Relaxed surfaces of NaCaSbO4 (P21/c)

Miller indices refer to the conventional cell with roughly a = 5.3 Å, b = 6.0 Å, c = 11.4 Å, beta = 90.3°. A slab's termination, or an adsorbate's site, needn't be the most stable one. Unless it was free, the lattice is the bulk crystal's, which may come from another functional.

A (100) slab (8 Ca, 8 Na, 32 O and 8 Sb atoms), relaxed in r2SCAN with the first 24 atoms held:
56
Lattice="5.9911 0 0 0 11.3989 0 0 0 24.9546" pbc="T T F"
O 5.688 3.15 10.472
O 3.299 8.849 10.472
Na 0.147 0.848 11.144
Sb 0.321 4.854 11.137
Na 2.849 6.547 11.144
Sb 2.675 10.553 11.137
Ca 3.573 2.705 11.258
Ca 5.413 8.405 11.258
O 1.935 4.143 11.926
O 1.06 9.843 11.926
O 2.254 0.944 12.108
O 0.741 6.643 12.108
O 5.25 4.625 12.847
O 3.737 10.324 12.847
O 4.931 1.425 13.028
O 4.056 7.125 13.028
Ca 0.578 2.863 13.697
Ca 2.418 8.562 13.697
Sb 3.317 0.715 13.818
Na 3.142 4.72 13.811
Sb 5.67 6.414 13.818
Na 5.845 10.42 13.811
O 2.692 2.419 14.482
O 0.303 8.118 14.482
O 5.652 4.795 7.389
O 3.335 10.495 7.389
O 5.12 1.179 7.86
O 3.867 6.879 7.86
Na 3.088 4.716 7.972
Na 5.898 10.416 7.972
Ca 0.377 2.886 8.332
Ca 2.618 8.586 8.332
Sb 3.397 0.643 8.475
Sb 5.589 6.343 8.475
O 2.619 2.393 8.686
O 0.376 8.092 8.686
O 1.259 5.468 9.48
O 1.737 11.167 9.48
O 4.158 0.221 10.267
O 4.828 5.92 10.267
O 1.163 5.348 14.688
O 1.833 11.047 14.688
O 4.254 0.101 15.475
O 4.732 5.8 15.475
O 5.615 3.176 16.268
O 3.372 8.875 16.268
Sb 0.402 4.925 16.48
Sb 2.594 10.625 16.48
Ca 3.373 2.682 16.623
Ca 5.614 8.382 16.623
Na 0.093 0.852 16.983
Na 2.903 6.551 16.983
O 2.124 4.389 17.094
O 0.871 10.089 17.094
O 2.656 0.773 17.566
O 0.339 6.473 17.566

A (100) slab (8 Ca, 8 Na, 32 O and 8 Sb atoms), relaxed in r2SCAN with the first 24 atoms held:
56
Lattice="5.9911 0 0 0 11.3989 0 0 0 24.9426" pbc="T T F"
O 4.931 1.452 10.354
O 4.056 7.151 10.354
Ca 0.578 2.889 11.022
Ca 2.418 8.589 11.022
Sb 3.317 0.741 11.144
Na 3.142 4.747 11.136
Sb 5.67 6.441 11.144
Na 5.845 10.446 11.136
O 2.692 2.445 11.808
O 0.303 8.145 11.808
O 1.215 5.445 12.096
O 1.78 11.144 12.096
O 4.211 0.15 12.847
O 4.776 5.849 12.847
O 5.688 3.15 13.135
O 3.299 8.849 13.135
Na 0.147 0.848 13.806
Sb 0.321 4.854 13.799
Na 2.849 6.547 13.806
Sb 2.675 10.553 13.799
Ca 3.573 2.705 13.92
Ca 5.413 8.405 13.92
O 1.935 4.143 14.589
O 1.06 9.843 14.589
O 3.695 0.437 7.399
O 5.292 6.136 7.399
O 5.582 3.179 7.901
O 3.405 8.878 7.901
Na 5.95 0.815 8.334
Na 3.037 6.514 8.334
Ca 3.489 2.55 8.362
Ca 5.498 8.25 8.362
Sb 0.232 4.882 8.451
Sb 2.764 10.581 8.451
O 2.055 4.336 8.747
O 0.941 10.035 8.747
O 2.148 0.984 9.53
O 0.848 6.683 9.53
O 5.3 4.661 10.209
O 3.687 10.361 10.209
O 2.304 0.933 14.733
O 0.691 6.633 14.733
O 5.144 4.611 15.413
O 3.843 10.31 15.413
O 5.05 1.259 16.195
O 3.936 6.958 16.195
Sb 3.227 0.713 16.492
Sb 5.76 6.412 16.492
Ca 0.493 3.044 16.58
Na 2.954 4.78 16.609
Ca 2.502 8.744 16.58
Na 0.041 10.479 16.609
O 2.586 2.416 17.041
O 0.409 8.115 17.041
O 0.699 5.158 17.544
O 2.296 10.858 17.544

A (102) slab (12 Ca, 12 Na, 48 O and 12 Sb atoms), relaxed in r2SCAN:
84
Lattice="5.9911 0 0 0 15.6542 0 0 0 25.973" pbc="T T F"
Na 2.521 1.91 7.316
Na 0.474 9.737 7.316
O 0.8 3.251 7.839
O 2.195 11.078 7.839
O 3.544 6.268 7.933
O 5.442 14.095 7.933
Ca 5.356 5.09 8.304
Ca 3.631 12.918 8.304
O 4.097 2.999 8.483
O 4.89 10.826 8.483
O 1.231 0.725 8.809
O 1.764 8.553 8.809
Sb 5.742 2.109 8.969
Sb 3.245 9.936 8.969
O 1.095 5.843 9.543
Sb 2.717 6.905 9.512
O 1.901 13.67 9.543
Sb 0.278 14.732 9.512
O 4.836 0.543 9.729
O 4.151 8.37 9.729
Ca 2.378 3.717 10.005
Ca 0.617 11.544 10.005
Na 2.821 0.302 10.618
O 0.229 2.965 10.592
O 3.741 5.517 10.613
Na 0.175 8.129 10.618
O 2.766 10.792 10.592
O 5.246 13.344 10.613
Na 5.888 5.097 11.466
O 2.239 7.481 11.505
Na 3.099 12.924 11.466
O 0.757 15.309 11.505
O 3.218 2.394 11.742
O 5.769 10.222 11.742
Ca 5.321 1.519 12.178
Ca 3.665 9.346 12.178
O 4.961 7.206 12.412
O 4.025 15.033 12.412
O 1.785 4.817 12.594
Sb 3.339 6.161 12.565
O 1.211 12.644 12.594
Sb 5.648 13.988 12.565
Sb 2.652 3.2 13.408
O 4.206 4.544 13.379
Sb 0.343 11.028 13.408
O 4.78 12.371 13.379
O 1.03 2.155 13.561
O 1.966 9.982 13.561
Ca 2.326 0.015 13.795
Ca 0.67 7.842 13.795
O 2.773 6.967 14.231
O 0.222 14.794 14.231
O 3.753 1.88 14.468
Na 0.103 4.264 14.507
O 5.234 9.707 14.468
Na 2.892 12.091 14.507
Na 5.816 1.232 15.355
O 2.25 3.844 15.36
O 5.762 6.396 15.381
Na 3.171 9.06 15.355
O 0.745 11.671 15.36
O 3.225 14.223 15.381
Ca 3.613 5.644 15.968
Ca 5.374 13.471 15.968
O 1.84 0.991 16.244
O 1.155 8.818 16.244
O 4.896 3.518 16.43
O 4.09 11.345 16.43
Sb 3.274 2.457 16.461
Sb 5.713 10.284 16.461
Sb 0.249 7.252 17.004
Sb 2.746 15.079 17.004
O 4.227 0.809 17.164
O 4.76 8.636 17.164
O 1.894 6.362 17.49
O 1.101 14.189 17.49
Ca 0.635 4.271 17.669
Ca 2.36 12.098 17.669
O 2.447 3.093 18.04
O 0.549 10.92 18.04
O 5.191 6.11 18.134
O 3.796 13.937 18.134
Na 3.47 7.451 18.657
Na 5.517 15.278 18.657

A (011) slab (8 Ca, 8 Na, 32 O and 8 Sb atoms), relaxed in r2SCAN:
56
Lattice="5.3368 0 0 0.056 12.8773 0 0 0 25.1387" pbc="T T F"
O 2.13 4.766 7.59
Na 1.355 8.357 7.685
Na 1.092 2.131 7.922
Ca 3.874 6.155 8.269
O 0.704 12.86 8.519
O 3.065 11.175 8.726
O 4.924 3.827 8.779
O 3.249 8.291 8.836
O 0.411 9.886 8.894
O 0.606 6.557 9.078
Sb 1.308 4.75 9.309
Ca 3.916 0.337 9.401
O 2.279 2.927 9.747
Sb 1.35 11.5 9.723
Sb 4.007 9.77 9.859
O 3.001 5.414 10.218
Sb 3.983 3.615 10.602
Ca 1.438 7.949 10.714
O 4.963 11.426 10.793
O 4.67 1.829 10.881
O 2.313 10.076 10.945
O 2.167 12.803 10.953
O 0.343 4.569 11.123
O 4.661 8.61 11.277
Ca 1.452 1.959 11.779
Na 4.02 6.355 12.007
O 3.179 3.699 12.35
Na 4.021 12.806 12.409
Na 1.372 11.22 12.729
O 2.157 7.45 12.789
Na 1.317 4.795 13.131
Ca 3.885 9.19 13.36
O 0.676 2.539 13.862
O 4.994 6.581 14.016
O 3.023 1.074 14.193
O 3.226 11.224 14.186
O 0.667 9.32 14.258
O 0.43 12.601 14.346
Ca 3.899 3.2 14.425
Sb 1.353 7.534 14.537
O 2.336 5.736 14.921
Sb 1.33 1.379 15.28
O 3.058 8.222 15.392
Sb 4.043 12.527 15.416
Ca 1.42 10.812 15.737
Sb 4.028 6.399 15.83
O 4.731 4.593 16.061
O 4.925 1.264 16.245
O 2.088 2.858 16.303
O 0.413 7.322 16.359
O 2.328 12.851 16.413
O 4.689 11.166 16.619
Ca 1.463 4.995 16.87
Na 4.244 9.018 17.216
Na 3.982 2.792 17.454
O 3.207 6.383 17.549

A (10-2) slab (12 Ca, 12 Na, 48 O and 12 Sb atoms), relaxed in r2SCAN with the first 32 atoms held:
84
Lattice="5.9911 0 0 0 15.5777 0 0 0 26.4659" pbc="T T F"
O 1.78 6.87 11.146
O 1.215 14.659 11.146
O 4.211 7.68 11.415
O 4.776 15.469 11.415
Na 2.849 1.057 11.636
Na 0.147 8.846 11.636
Ca 2.418 4.274 12.115
Ca 0.578 12.062 12.115
O 0.741 1.787 12.272
O 2.254 9.576 12.272
O 4.056 2.768 12.613
O 4.931 10.557 12.613
Sb 2.675 7.607 12.791
Sb 0.321 15.396 12.791
O 0.303 4.488 12.991
O 2.692 12.277 12.991
O 3.299 5.911 13.475
O 5.688 13.699 13.475
Sb 5.67 2.792 13.675
Sb 3.317 10.581 13.675
O 1.06 7.63 13.853
O 1.935 15.419 13.853
O 5.25 0.823 14.194
O 3.737 8.612 14.194
Ca 5.413 6.125 14.351
Ca 3.573 13.914 14.351
Na 3.142 1.553 14.83
Na 5.845 9.342 14.83
O 1.215 2.719 15.051
O 1.78 10.508 15.051
O 4.776 3.528 15.32
O 4.211 11.317 15.32
O 2.337 3.166 7.309
O 0.659 10.955 7.309
Na 5.924 5.314 8.013
Na 3.063 13.103 8.013
Ca 2.474 0.987 8.246
Ca 0.522 8.776 8.246
O 2.226 5.971 8.318
O 0.77 13.76 8.318
O 5.005 7.152 8.795
O 3.982 14.94 8.795
Sb 2.481 4.058 8.95
Sb 0.515 11.847 8.95
O 0.415 0.927 9.136
O 2.58 8.716 9.136
Sb 3.29 7.025 9.684
Sb 5.697 14.814 9.684
O 3.201 2.449 9.803
O 5.786 10.238 9.803
O 0.829 4.11 9.9
O 2.166 11.899 9.9
O 3.733 5.038 10.179
O 5.254 12.827 10.179
Ca 5.369 2.464 10.486
Ca 3.618 10.253 10.486
Na 5.771 5.813 11.036
Na 3.216 13.602 11.036
Na 2.775 4.586 15.43
Na 0.22 12.375 15.43
Ca 0.622 0.145 15.98
Ca 2.373 7.934 15.98
O 0.737 5.36 16.287
O 2.258 13.149 16.287
O 3.825 6.289 16.566
O 5.162 14.078 16.566
O 2.79 0.16 16.663
O 0.205 7.949 16.663
Sb 0.294 3.373 16.782
Sb 2.701 11.162 16.782
O 5.576 1.682 17.33
O 3.411 9.471 17.33
Sb 5.476 6.341 17.516
Sb 3.511 14.129 17.516
O 2.009 3.247 17.67
O 0.987 11.036 17.67
O 5.222 4.428 18.148
O 3.765 12.217 18.148
Ca 3.517 1.623 18.22
Ca 5.469 9.411 18.22
Na 2.928 5.085 18.453
Na 0.067 12.874 18.453
O 5.333 7.233 19.157
O 3.654 15.022 19.157
